Relaxed structures from a DFT study of interstitial H near the interface of amorphous Al2O3 on amorphous InGaZnO4

They can include metastable forms and reference structures, such as a clean host or a free molecule. Learned potentials proposed many of the starting structures, and made any amorphous part.

A periodic cell (Al52Ga20HIn20O158Zn20, charge -1), relaxed in r2SCAN:
271
Lattice="11 0 0 0 11 0 0 0 25.6374" pbc="T T T"
O 7.556 9.491 0.249
Ga 8.373 3.821 0.323
In 2.689 3.991 0.315
O 0.258 9.905 0.272
Zn 6.957 0.287 0.646
Zn 3.52 0.591 0.643
O 5.689 7.199 0.652
Ga 5.714 5.304 1.066
In 3.56 7.516 1.073
In 9.388 9.081 1.078
O 5.879 3.243 1.163
O 8.916 5.404 1.168
In 10.912 6.155 1.242
O 1.38 7.738 1.158
O 3.843 5.388 1.3
O 3.09 2.256 1.605
O 3.345 9.846 1.555
O 9.022 2.721 1.688
Zn 10.973 2.88 1.668
O 0.469 0.944 1.812
Zn 1.468 9.677 1.861
O 5.861 0.308 2.348
O 0.818 4.475 2.279
O 8.817 10.613 2.492
Ga 5.815 2.142 2.565
O 9.633 7.582 2.597
O 6.359 5.574 2.887
Zn 8.428 5.83 3.02
Ga 10.386 0.311 3.13
O 4.27 7.723 3.082
Ga 2.833 2.051 3.391
In 4.293 9.906 3.438
O 0.421 9.74 3.548
Zn 8.83 2.91 3.562
O 1.037 6.741 3.768
O 7.133 2.111 3.874
O 4.591 2.698 3.877
Zn 4.959 4.698 3.976
Ga 1.312 4.883 4.006
Ga 10.736 8.018 4.022
O 2.928 0.379 4.113
In 7.38 10.928 4.13
O 9.333 4.569 4.331
Zn 2.858 7.15 4.281
In 6.005 7.328 4.291
O 1.681 3.009 4.422
O 6.028 9.392 4.436
O 10.1 1.48 4.528
O 3.19 5.218 4.584
O 7.9 6.902 5.024
Zn 1.649 10.241 5.045
O 2.973 8.859 5.148
Ga 5.719 2.416 5.486
O 8.758 10.062 5.494
O 6.139 4.239 5.558
Zn 0.114 2.948 5.673
O 10.638 8.133 5.832
O 0.832 4.893 5.931
O 6.58 0.881 5.957
In 8.235 5.001 6.004
O 5.057 6.839 6.139
In 2.788 4.016 6.363
In 9.761 0.539 6.51
O 4.147 2.312 6.593
In 8.64 8.24 6.609
O 0.822 10.746 6.738
Zn 0.26 6.517 6.755
In 3.865 8.293 6.951
Zn 2.734 0.926 7.121
O 9.72 2.62 7.064
O 1.489 2.509 7.196
O 4.133 10.395 7.336
Zn 5.617 5.382 7.368
O 9.372 6.304 7.421
O 1.731 7.664 7.622
In 6.333 10.824 7.685
O 7.402 4.416 7.83
O 7.017 8.814 7.815
Ga 0.79 9.272 7.879
O 3.972 4.499 8.034
O 8.42 0.402 8.166
In 8.077 2.544 8.533
Ga 4.399 2.708 8.553
O 10.103 9.048 8.644
O 6.062 1.871 8.662
In 0.233 3.047 8.803
O 3.316 1.166 9.133
Zn 8.512 5.507 9.054
O 4.178 8.317 9.064
Ga 3.854 10.21 9.242
O 5.911 6.109 9.259
O 1.93 9.756 9.341
O 10.923 1.123 9.566
Zn 2.234 7.592 9.585
O 9.43 3.809 9.665
In 6.292 8.14 9.666
O 5.677 10.383 9.837
O 1.681 3.894 10.013
In 9.344 10.918 10.015
Zn 1.625 0.512 10.107
O 8.301 7.067 10.243
Ga 9.974 7.898 10.15
Ga 4.678 5.276 10.322
O 4.529 3.412 10.383
O 0.472 6.913 10.385
Zn 6.095 1.268 10.564
O 8.05 1.504 10.6
O 3.191 6.396 10.761
Ga 2.871 2.998 11.188
O 9.748 9.36 11.323
In 1.196 5.316 11.604
O 2.178 1.387 11.692
In 9.2 2.837 11.727
O 3.394 9.35 11.804
O 5.435 5.914 12.003
Zn 7.527 6.272 11.98
Ga 4.228 7.495 11.961
O 5.905 8.468 11.961
O 5.208 1.213 12.243
O 10.968 3.657 12.269
O 8.126 4.526 12.389
Zn 5.018 10.313 12.369
O 2.834 4.224 12.536
O 10.12 1.04 12.755
Ga 0.941 1.255 13.032
Ga 9.806 8.942 13.129
O 8.317 7.742 13.226
Ga 2.304 9.112 13.307
Zn 4.358 4.881 13.419
O 0.559 8.277 13.413
O 3.267 7.348 13.495
O 0.574 5.617 13.636
Ga 5.935 2.025 13.684
O 7.789 2.169 13.754
Ga 6.705 8.432 13.767
O 1.56 10.748 13.896
O 5.881 3.832 14.008
Al 7.762 4.048 14.047
Al 0.08 3.987 14.062
O 6.268 10.189 14.053
O 1.006 2.498 14.333
Al 0.659 6.987 14.648
O 9.511 9.927 14.631
In 9.322 1.059 14.781
O 9.448 3.784 14.832
O 7.484 5.577 15.016
O 3.154 9.236 15.084
O 5.748 7.6 15.209
O 4.144 5.694 15.329
Al 3.667 7.507 15.312
O 5.327 1.442 15.372
O 10.232 7.241 15.631
Al 1.99 10.443 15.634
O 1.997 6.777 15.73
Al 6.197 10.922 15.662
O 3.094 3.404 15.825
Al 5.846 5.681 15.809
Al 8.66 6.491 16.033
Al 1.431 2.52 16.076
O 0.685 4.266 16.058
Al 2.471 5.052 16.076
Al 9.858 8.977 16.122
O 7.836 0.309 16.213
O 2.281 1.002 16.301
O 8.194 8.239 16.343
Al 4.613 2.756 16.41
O 0.518 9.665 16.351
O 10.554 1.869 16.466
Al 9.833 3.569 16.656
O 5.766 4.095 16.76
O 5.544 9.74 16.78
Al 6.525 8.209 16.92
O 8.088 2.8 17.228
O 8.939 5.138 17.171
O 6.663 6.381 17.35
O 3.977 7.656 17.286
Al 7.299 4.317 17.612
O 2.762 10.166 17.683
Al 7.904 1.146 17.769
O 2.539 5.21 17.849
Al 4.213 9.301 17.847
O 4.319 1.944 17.932
O 1.559 2.587 18.048
Al 2.659 1.058 18.142
Al 1.024 9.591 18.06
Al 2.752 6.873 18.337
O 10.332 3.512 18.483
O 1.392 7.954 18.541
O 10.184 9.093 18.475
O 6.494 0.519 18.631
Al 10.9 1.789 18.627
Al 1.169 4.307 18.637
O 9.336 0.806 18.738
O 6.757 8.494 18.695
O 0.889 0.209 18.806
O 0.127 5.751 18.84
Al 7.218 6.783 19.136
Al 9.474 5.048 19.204
Al 10.716 7.435 19.244
O 7.496 4.74 19.317
O 8.959 6.842 19.31
Al 5.141 1.503 19.477
O 4.557 9.326 19.625
Al 9.483 10.285 19.623
Al 6.384 9.95 19.786
O 3.352 0.881 19.877
O 3.46 6.735 19.954
O 1.869 4.258 20.347
O 5.957 6.373 20.32
O 0.464 1.924 20.423
O 6.049 2.775 20.443
O 8.002 10.167 20.491
Al 0.987 0.206 20.7
Al 4.854 7.746 20.744
Al 6.184 4.608 20.777
O 2.076 9.762 20.836
O 5.571 0.323 20.862
O 9.798 4.715 20.923
O 0.155 7.474 20.963
O 10.469 10.343 21.036
Al 3.766 10.469 20.954
Al 2.965 5.464 21.07
O 6.219 8.746 21.427
Al 1.296 3.005 21.483
O 4.413 4.554 21.59
Al 6.683 1.608 21.815
Al 0.07 5.793 21.815
Al 1.678 8.18 21.771
O 3.622 8.264 22.002
Al 7.594 9.589 22.121
O 1.844 6.277 22.172
O 8.325 2.326 22.267
O 7.194 4.855 22.299
O 2.746 2.454 22.437
Al 8.911 4.248 22.41
O 0.993 0.49 22.503
O 0.41 3.964 22.649
Al 10.595 10.227 22.836
O 3.841 10.94 22.772
Al 4.224 3.335 22.867
O 9.069 9.052 22.936
O 6.97 0.045 22.972
O 9.756 6.008 23.012
O 5.644 2.293 23.084
Al 2.446 0.888 23.303
O 0.77 8.861 23.274
O 5.044 6.476 23.567
Al 4.143 7.932 23.638
Al 6.587 5.769 23.711
Al 5.347 10.874 23.729
Al 9.267 7.479 23.765
Al 8.848 1.811 23.912
O 9.965 0.424 24.123
O 9.293 3.665 24.175
O 7.566 7.198 24.192
O 5.338 9.157 24.261
Al 0.214 3.84 24.391
H 1.939 3.179 24.555
O 4.328 3.634 24.596
O 2.809 8.027 24.762
O 2.072 0.619 24.969
Al 5.816 2.667 24.989
Al 1.017 8.378 25.025
O 6.774 4.656 25.119
O 5.205 0.847 25.231
O 7.566 1.955 25.166
O 10.236 7.692 25.239
Al 6.541 8.246 25.201
O 0.831 5.193 25.304
O 10.989 2.412 25.402
Al 0.356 0.695 25.523

A periodic cell (Al52Ga20HIn20O158Zn20, charge -1), relaxed in r2SCAN:
271
Lattice="11 0 0 0 11 0 0 0 25.6374" pbc="T T T"
O 7.586 9.502 0.236
Ga 8.263 3.724 0.303
O 0.255 9.949 0.302
In 2.615 4.002 0.522
O 5.784 7.145 0.628
Zn 6.902 0.257 0.651
Zn 3.518 0.543 0.659
In 3.586 7.446 0.975
O 5.953 3.234 1.149
Ga 5.745 5.298 1.069
O 8.943 5.315 1.053
In 10.929 6.147 1.127
O 1.408 7.677 1.1
In 9.401 9.104 1.089
O 3.099 2.222 1.634
O 9.07 2.662 1.616
Zn 10.976 2.923 1.648
O 3.929 5.273 1.567
O 3.332 9.888 1.656
O 0.422 1.01 1.775
Zn 1.489 9.582 1.854
O 0.91 4.508 2.188
O 5.856 0.307 2.357
O 9.635 7.531 2.542
O 8.809 10.601 2.505
Ga 5.817 2.137 2.562
O 6.439 5.574 2.862
Zn 8.454 5.806 2.923
O 4.295 7.716 3.02
Ga 10.387 0.315 3.098
Ga 2.832 2.031 3.426
Zn 8.861 2.888 3.513
O 0.402 9.723 3.5
In 4.271 9.899 3.501
O 1.04 6.742 3.73
O 7.157 2.125 3.84
Zn 4.899 4.719 3.827
O 4.591 2.702 3.859
Ga 1.32 4.898 3.981
Ga 10.712 7.987 3.987
In 7.366 10.938 4.132
O 2.922 0.403 4.231
Zn 2.876 7.146 4.208
O 9.348 4.573 4.254
In 6.018 7.318 4.263
O 1.628 3.029 4.353
O 10.108 1.478 4.498
O 6.023 9.389 4.459
O 3.179 5.222 4.582
O 7.912 6.934 5.011
Zn 1.601 10.198 5.032
O 2.959 8.843 5.108
Ga 5.717 2.475 5.471
O 6.126 4.293 5.479
O 8.741 10.079 5.494
Zn 0.126 2.962 5.664
O 10.63 8.142 5.787
O 6.559 0.922 5.933
O 0.829 4.917 5.911
In 8.231 5.02 5.934
O 5.057 6.862 6.116
In 2.788 4.074 6.382
In 9.768 0.552 6.484
O 4.151 2.368 6.581
In 8.636 8.251 6.595
Zn 0.26 6.545 6.739
O 0.813 10.754 6.724
In 3.86 8.307 6.923
O 9.731 2.627 7.036
Zn 2.751 0.956 7.059
O 1.498 2.534 7.17
Zn 5.625 5.406 7.335
O 4.124 10.416 7.294
O 9.373 6.311 7.387
O 1.727 7.698 7.606
In 6.336 10.841 7.655
O 7.4 4.424 7.763
O 7.024 8.835 7.813
Ga 0.798 9.308 7.895
O 3.986 4.536 8.039
O 8.42 0.422 8.133
In 8.074 2.557 8.493
Ga 4.402 2.732 8.545
O 6.065 1.887 8.647
O 10.103 9.06 8.631
In 0.237 3.051 8.797
Zn 8.494 5.518 9.01
O 4.175 8.344 9.033
O 3.312 1.188 9.112
O 5.928 6.123 9.242
Ga 3.855 10.244 9.2
O 1.938 9.783 9.347
O 10.934 1.123 9.551
O 9.409 3.808 9.627
Zn 2.253 7.627 9.573
In 6.284 8.159 9.659
O 5.67 10.404 9.801
O 1.709 3.899 9.982
In 9.348 10.91 9.969
Zn 1.635 0.534 10.133
Ga 9.978 7.898 10.135
O 8.312 7.066 10.222
Ga 4.694 5.293 10.315
O 4.547 3.425 10.37
O 0.491 6.934 10.365
Zn 6.097 1.268 10.55
O 8.056 1.481 10.585
O 3.206 6.424 10.747
Ga 2.889 3.006 11.177
O 9.765 9.369 11.303
In 1.245 5.349 11.571
O 2.184 1.409 11.719
In 9.18 2.828 11.7
O 3.384 9.363 11.837
O 5.901 8.49 11.941
O 5.444 5.93 11.992
Zn 7.526 6.27 11.961
Ga 4.231 7.514 11.972
O 5.224 1.229 12.238
O 10.957 3.696 12.151
O 8.143 4.53 12.387
Zn 5.005 10.332 12.388
O 2.86 4.251 12.504
O 10.156 1.116 12.8
Ga 0.981 1.283 13.101
Ga 9.81 8.921 13.101
O 8.308 7.742 13.195
Ga 2.299 9.123 13.34
Zn 4.351 4.918 13.442
O 0.566 8.263 13.41
O 3.284 7.334 13.508
O 0.606 5.594 13.634
Ga 5.937 2.051 13.685
O 7.797 2.193 13.771
Ga 6.703 8.434 13.762
Al 0.022 3.984 13.903
O 1.549 10.759 13.949
O 5.884 3.856 13.992
O 6.266 10.194 14.041
Al 7.772 4.066 14.05
O 1.043 2.622 14.335
Al 0.668 6.965 14.646
O 9.505 9.92 14.587
In 9.314 1.054 14.795
O 9.492 3.843 14.819
O 7.483 5.578 15.026
O 3.14 9.227 15.094
O 5.756 7.606 15.209
Al 3.669 7.506 15.338
O 5.327 1.452 15.366
O 4.156 5.701 15.366
O 10.218 7.221 15.595
O 1.997 6.77 15.732
Al 1.989 10.432 15.705
Al 6.197 10.928 15.652
Al 5.855 5.679 15.836
O 3.091 3.429 15.876
Al 1.421 2.547 16.106
Al 8.656 6.479 16.055
Al 9.848 8.96 16.059
O 7.84 0.282 16.207
Al 2.498 5.081 16.165
O 2.268 1.026 16.301
O 8.201 8.236 16.349
O 10.56 1.874 16.413
Al 4.604 2.745 16.432
O 0.718 4.278 16.358
O 0.484 9.64 16.378
Al 9.864 3.572 16.666
O 5.772 4.079 16.77
O 5.543 9.749 16.76
Al 6.52 8.219 16.928
O 8.101 2.767 17.178
O 8.934 5.12 17.177
O 4.002 7.673 17.319
O 6.667 6.385 17.362
Al 7.316 4.269 17.608
O 2.723 10.153 17.626
Al 7.908 1.126 17.766
Al 4.213 9.341 17.845
O 4.303 1.907 17.939
O 2.611 5.257 17.934
O 1.541 2.549 18.104
Al 1.006 9.545 18.095
Al 2.634 1.048 18.166
O 10.286 3.469 18.517
Al 1.138 4.323 18.525
Al 2.864 6.902 18.48
O 6.5 0.534 18.64
O 1.438 7.926 18.61
O 10.209 9.053 18.558
O 9.341 0.768 18.729
Al 10.894 1.772 18.689
O 6.765 8.501 18.695
O 0.887 0.178 18.833
O 0.09 5.736 18.827
Al 7.201 6.806 19.142
Al 9.452 5.022 19.215
O 7.512 4.656 19.312
O 8.938 6.814 19.343
Al 10.717 7.405 19.275
Al 5.126 1.473 19.482
O 4.554 9.502 19.558
Al 9.46 10.258 19.644
Al 6.336 9.916 19.799
O 3.315 0.9 19.918
O 3.539 6.724 20.109
O 1.808 4.241 20.327
O 6.033 6.31 20.372
O 0.413 1.868 20.476
O 6.005 2.768 20.453
O 7.972 10.149 20.504
Al 0.975 0.157 20.719
Al 6.224 4.553 20.756
O 2.062 9.723 20.841
O 5.585 0.35 20.898
O 9.788 4.706 20.945
Al 3.759 10.429 20.928
O 0.146 7.427 20.997
Al 2.919 5.404 21.077
O 10.431 10.336 21.068
Al 4.975 7.441 21.307
Al 1.27 2.983 21.46
O 6.187 8.773 21.461
O 4.362 4.511 21.636
Al 6.591 1.621 21.829
Al 0.071 5.76 21.825
Al 1.685 8.15 21.8
Al 7.572 9.617 22.137
O 8.281 2.285 22.243
O 1.828 6.217 22.214
O 3.538 8.259 22.158
O 7.245 4.793 22.275
Al 8.916 4.129 22.381
O 0.989 0.407 22.538
O 2.653 2.435 22.504
O 0.385 3.916 22.644
O 3.868 10.935 22.753
Al 4.121 3.32 22.907
Al 10.58 10.224 22.856
O 6.959 0.072 23.039
O 5.234 6.668 23.02
O 9.034 9.081 22.991
O 5.612 2.397 23.124
O 9.832 5.938 23.123
Al 2.453 0.82 23.301
O 0.666 8.8 23.267
Al 6.626 5.786 23.604
Al 9.322 7.476 23.76
Al 4.025 7.84 23.816
Al 5.315 10.761 23.761
Al 8.711 1.703 23.873
O 9.994 0.514 24.197
O 9.294 3.531 24.205
O 7.616 7.157 24.189
Al 0.086 3.934 24.343
O 5.361 9.068 24.302
O 4.056 3.486 24.682
O 2.777 8.586 24.83
H 3.736 6.456 24.904
O 2.117 0.596 24.971
Al 5.715 2.653 24.987
O 6.623 4.637 25.01
Al 1.02 8.5 25.025
O 5.184 0.807 25.224
O 7.499 1.952 25.165
O 1.014 5.137 25.215
Al 6.615 8.224 25.205
O 10.248 7.702 25.267
O 0.522 2.587 25.373
Al 0.427 0.77 25.53

A periodic cell (Al52Ga20HIn20O158Zn20, net moment 1 μB), relaxed in r2SCAN:
271
Lattice="11 0 0 0 11 0 0 0 25.6374" pbc="T T T"
O 7.585 9.506 0.198
O 0.191 9.946 0.169
In 2.586 4.008 0.505
Zn 6.856 0.242 0.576
O 5.591 7.411 0.625
Zn 3.603 0.572 0.678
Ga 8.08 3.513 0.674
In 3.349 7.678 0.916
O 1.25 7.769 1.042
O 6.178 3.189 1.15
O 8.855 5.154 1.141
In 10.867 6.096 1.109
In 9.385 9.062 1.115
O 3.715 5.588 1.335
O 3.182 2.278 1.613
O 3.318 9.758 1.556
Zn 0.002 2.845 1.662
O 0.494 0.9 1.753
O 9.129 2.462 1.771
Zn 1.416 9.792 1.773
Ga 5.325 6.214 1.961
O 5.61 0.326 2.119
O 0.913 4.46 2.155
Ga 5.867 2.083 2.564
O 9.697 7.43 2.561
O 8.897 10.469 2.631
Zn 8.544 5.732 3.035
O 4.521 7.573 3.067
Ga 10.464 0.277 3.158
O 6.493 5.659 3.22
Ga 2.95 2.016 3.414
In 4.429 9.879 3.375
O 0.497 9.678 3.512
O 1.225 6.706 3.646
Zn 8.884 2.753 3.679
O 7.182 1.898 3.855
O 4.697 2.675 3.895
Ga 1.414 4.849 3.933
O 3.009 0.314 4.043
Ga 10.866 7.913 3.967
O 1.7 2.968 4.311
O 9.369 4.473 4.311
Zn 5.128 4.645 4.329
Zn 3.028 7.085 4.271
O 6.21 9.431 4.314
In 7.676 10.873 4.409
O 10.143 1.389 4.579
O 3.29 5.152 4.572
In 6.238 7.426 4.654
Zn 1.772 10.116 4.99
O 3.205 8.807 5.082
O 8.105 6.876 5.257
Ga 5.772 2.268 5.549
Zn 0.149 2.854 5.62
O 6.34 4.04 5.689
O 0.88 4.835 5.821
O 10.825 8.034 5.772
O 8.972 10.069 5.82
O 6.688 0.802 6.079
In 8.448 4.914 6.113
O 5.103 6.717 6.234
In 2.801 3.96 6.349
O 4.141 2.227 6.544
Zn 0.434 6.445 6.747
O 1.044 10.665 6.723
In 8.893 8.189 6.809
In 9.974 0.498 6.934
In 3.947 8.243 7.008
Zn 2.776 0.833 7.096
O 1.486 2.469 7.149
O 9.708 2.646 7.071
O 4.239 10.324 7.39
Zn 5.718 5.304 7.508
O 9.622 6.184 7.508
O 1.898 7.577 7.609
O 7.075 8.736 7.848
Ga 0.935 9.176 7.843
In 6.44 10.77 7.835
O 7.502 4.481 7.936
O 4.002 4.434 7.993
O 8.444 0.391 8.444
Ga 4.379 2.666 8.527
O 10.227 8.899 8.498
O 6.051 1.875 8.641
In 8.064 2.557 8.576
In 0.271 3.07 8.769
O 3.314 1.14 9.099
Zn 8.677 5.51 9.132
O 4.244 8.273 9.139
O 10.917 1.013 9.252
Ga 3.894 10.165 9.291
O 5.925 6.052 9.372
O 1.981 9.695 9.351
Zn 2.289 7.55 9.621
O 9.51 3.791 9.699
In 6.348 8.089 9.699
Zn 1.602 0.498 9.977
O 1.696 3.888 10.015
O 5.668 10.414 9.96
Ga 10.035 7.936 10.106
O 8.364 7.08 10.258
In 9.37 0.203 10.426
O 4.533 3.362 10.396
Ga 4.707 5.227 10.432
O 0.515 6.927 10.409
Zn 5.989 1.408 10.582
O 7.922 1.729 10.686
O 3.198 6.337 10.814
Ga 2.864 2.963 11.184
O 9.775 9.367 11.29
O 2.102 1.357 11.596
In 1.223 5.316 11.618
In 9.16 3.022 11.733
O 3.417 9.33 11.794
Zn 7.506 6.356 11.996
Ga 4.227 7.479 11.991
O 5.926 8.421 11.989
O 5.414 5.892 12.097
O 5.147 1.223 12.28
O 10.983 3.659 12.297
Zn 5.076 10.305 12.262
O 10.078 1.004 12.441
O 8.098 4.63 12.449
O 2.812 4.143 12.573
Ga 0.874 1.241 12.93
Ga 9.806 8.934 13.091
O 8.314 7.77 13.259
Ga 2.294 9.126 13.273
O 0.545 8.285 13.403
Zn 4.327 4.829 13.454
O 3.22 7.363 13.5
O 0.577 5.619 13.642
Ga 5.941 2 13.694
O 7.81 2.186 13.752
Ga 6.693 8.453 13.797
O 1.496 10.753 13.835
O 5.869 3.801 14.032
O 6.275 10.214 14.047
Al 0.048 4.002 14.088
Al 7.715 4.081 14.077
O 0.763 2.369 14.341
Al 0.636 7.003 14.636
O 9.504 9.995 14.556
In 9.316 1.1 14.778
O 9.4 3.832 14.844
O 7.424 5.602 15.039
O 3.085 9.257 15.081
O 5.702 7.62 15.217
O 4.095 5.702 15.318
Al 3.613 7.526 15.304
O 5.322 1.452 15.389
O 10.191 7.277 15.595
Al 1.901 10.459 15.581
O 1.952 6.789 15.742
Al 6.187 10.933 15.66
O 3.035 3.39 15.758
Al 5.787 5.72 15.823
O 0.656 4.258 15.99
Al 2.432 5.05 16.04
Al 8.629 6.517 16.011
Al 9.8 9.019 16.045
Al 1.361 2.51 16.055
O 7.831 0.315 16.212
O 2.208 1 16.278
O 8.15 8.273 16.308
O 0.44 9.703 16.341
Al 4.565 2.771 16.383
O 10.481 1.889 16.503
Al 9.76 3.591 16.659
O 5.695 4.127 16.77
O 5.505 9.761 16.768
Al 6.484 8.232 16.913
O 8.028 2.84 17.203
O 8.902 5.177 17.168
O 3.93 7.677 17.258
O 6.619 6.406 17.358
Al 7.244 4.361 17.595
O 2.693 10.188 17.695
Al 7.859 1.184 17.752
O 2.494 5.212 17.812
Al 4.148 9.329 17.799
O 4.234 1.957 17.9
O 1.504 2.606 18.022
Al 2.588 1.067 18.12
Al 0.958 9.617 18.055
Al 2.688 6.886 18.284
O 10.286 3.544 18.471
O 1.334 7.97 18.511
O 10.145 9.125 18.511
O 6.433 0.562 18.595
Al 10.84 1.819 18.607
Al 1.138 4.324 18.626
O 9.271 0.859 18.749
O 6.726 8.522 18.682
O 0.816 0.244 18.798
O 0.098 5.769 18.847
Al 7.181 6.813 19.124
Al 9.439 5.068 19.197
Al 10.665 7.46 19.226
O 7.452 4.754 19.305
O 8.917 6.851 19.308
Al 5.055 1.526 19.436
O 4.519 9.363 19.576
Al 9.438 10.332 19.616
Al 6.337 9.999 19.734
O 3.281 0.899 19.866
O 3.423 6.762 19.898
O 1.879 4.276 20.31
O 5.9 6.4 20.289
O 0.424 1.969 20.426
O 5.929 2.821 20.394
O 7.945 10.197 20.455
Al 0.928 0.249 20.69
Al 6.116 4.63 20.71
Al 4.809 7.79 20.671
O 5.521 0.362 20.829
O 1.983 9.781 20.782
O 9.787 4.71 20.919
Al 3.689 10.453 20.909
Al 2.929 5.516 21.037
O 0.066 7.5 20.951
O 10.387 10.431 21.051
O 6.17 8.775 21.411
Al 1.294 3.045 21.453
O 4.352 4.607 21.63
Al 1.593 8.218 21.715
Al 6.564 1.669 21.754
Al 0.044 5.818 21.801
O 3.581 8.353 21.913
O 1.817 6.363 22.117
Al 7.541 9.644 22.077
O 8.208 2.358 22.162
O 7.168 4.91 22.185
Al 8.833 4.217 22.336
O 0.977 0.486 22.509
O 2.671 2.474 22.487
O 0.534 4.08 22.627
O 3.808 10.95 22.709
Al 10.539 10.29 22.832
O 6.935 0.12 22.931
Al 4.11 3.395 22.905
O 9.747 6.006 23.033
O 8.989 9.111 22.952
O 5.566 2.401 23.063
O 0.652 8.877 23.213
Al 2.436 0.878 23.296
Al 6.502 5.844 23.524
O 4.955 6.54 23.53
Al 4.085 8.015 23.546
Al 5.308 10.889 23.645
Al 9.211 7.5 23.718
Al 8.749 1.827 23.792
O 9.337 3.561 24.026
O 9.977 0.574 24.119
O 7.506 7.183 24.15
O 5.317 9.193 24.193
Al 0.07 3.94 24.295
O 2.712 8.147 24.624
O 4.051 3.494 24.69
O 6.531 4.528 24.782
Al 5.735 2.656 24.933
Al 0.908 8.435 24.945
O 2.144 0.567 24.973
O 5.186 0.86 25.131
O 7.552 1.965 25.119
Al 6.531 8.306 25.129
O 0.974 5.152 25.199
O 10.153 7.663 25.219
O 0.502 2.58 25.348
Al 0.412 0.761 25.462
H 5.927 4.881 25.452
